Relaxed crystal structures

LiSnS2 (R-3m), relaxed in r2SCAN:
{"group": "R-3m", "cell": {"a": 3.785, "c": 18.803}, "sites": [["Li", "3a", 0, 0, 0], ["Sn", "3b", 0, 0, 0.5], ["S", "6c", 0, 0, 0.2521]]}

KSnS2 (R-3m), relaxed in r2SCAN:
{"group": "R-3m", "cell": {"a": 3.983, "c": 22.275}, "sites": [["K", "3a", 0, 0, 0], ["Sn", "3b", 0, 0, 0.5], ["S", "6c", 0, 0, 0.2339]]}

RbSnS2 (R-3m), relaxed in r2SCAN:
{"group": "R-3m", "cell": {"a": 4.03, "c": 23.113}, "sites": [["Rb", "3a", 0, 0, 0], ["Sn", "3b", 0, 0, 0.5], ["S", "6c", 0, 0, 0.2304]]}

TlSnS2 (R-3m), relaxed in r2SCAN:
{"group": "R-3m", "cell": {"a": 3.895, "c": 22.689}, "sites": [["Tl", "3a", 0, 0, 0], ["Sn", "3b", 0, 0, 0.5], ["S", "6c", 0, 0, 0.2344]]}

TlSnS2 (C2/m), relaxed in r2SCAN:
{"group": "C2/m", "cell": {"a": 6.859, "b": 11.723, "c": 7.839, "beta": 106.36}, "sites": [["Tl", "2a", 0, 0, 0], ["Tl", "4g", 0, 0.341, 0], ["Sn", "2d", 0, 0.5, 0.5], ["Sn", "4h", 0, 0.1675, 0.5], ["S", "4i", 0.2048, 0, 0.694], ["S", "8j", 0.2476, 0.321, 0.7057]]}

KSnS2 (C2/m), relaxed in r2SCAN:
{"group": "C2/m", "cell": {"a": 6.929, "b": 12.064, "c": 7.73, "beta": 107.67}, "sites": [["K", "2a", 0, 0, 0], ["K", "4g", 0, 0.3417, 0], ["Sn", "2d", 0, 0.5, 0.5], ["Sn", "4h", 0, 0.1682, 0.5], ["S", "4i", 0.2067, 0, 0.6985], ["S", "8j", 0.2486, 0.3214, 0.7037]]}

BiSnS2 (R-3m), relaxed in r2SCAN:
{"group": "R-3m", "cell": {"a": 4.354, "c": 18.107}, "sites": [["Bi", "3a", 0, 0, 0], ["Sn", "3b", 0, 0, 0.5], ["S", "6c", 0, 0, 0.2513]]}

InSnS2 (R-3m), relaxed in r2SCAN:
{"group": "R-3m", "cell": {"a": 4.025, "c": 19.989}, "sites": [["In", "3a", 0, 0, 0], ["Sn", "3b", 0, 0, 0.5], ["S", "6c", 0, 0, 0.2515]]}

TlSnS2 (R-3), relaxed in r2SCAN:
{"group": "R-3", "cell": {"a": 6.674, "c": 23.391}, "sites": [["Tl", "3b", 0, 0, 0.5], ["Tl", "6c", 0, 0, 0.1674], ["Sn", "3a", 0, 0, 0], ["Sn", "6c", 0, 0, 0.3338], ["S", "18f", 0.3525, 0.0018, 0.0665]]}

TlSnS2 (P-3m1), relaxed in PBEsol:
{"group": "P-3m1", "cell": {"a": 3.779, "c": 7.718}, "sites": [["Tl", "1b", 0, 0, 0.5], ["Sn", "1a", 0, 0, 0], ["S", "2d", "1/3", "2/3", 0.2045]]}

LiSnS2 (P-3m1), relaxed in PBEsol:
{"group": "P-3m1", "cell": {"a": 3.717, "c": 6.405}, "sites": [["Li", "1b", 0, 0, 0.5], ["Sn", "1a", 0, 0, 0], ["S", "2d", "1/3", "2/3", 0.2571]]}

LiSnS2 (Fd-3m), relaxed in PBEsol:
{"group": "Fd-3m", "origin": 2, "cell": {"a": 10.647}, "sites": [["Li", "16c", 0, 0, 0], ["Sn", "16d", 0.5, 0.5, 0.5], ["S", "32e", 0.2465, 0.2465, 0.2465]]}

TlSnS2 (Fd-3m), relaxed in r2SCAN:
{"group": "Fd-3m", "origin": 2, "cell": {"a": 11.672}, "sites": [["Tl", "16c", 0, 0, 0], ["Sn", "16d", 0.5, 0.5, 0.5], ["S", "32e", 0.2629, 0.2629, 0.2629]]}
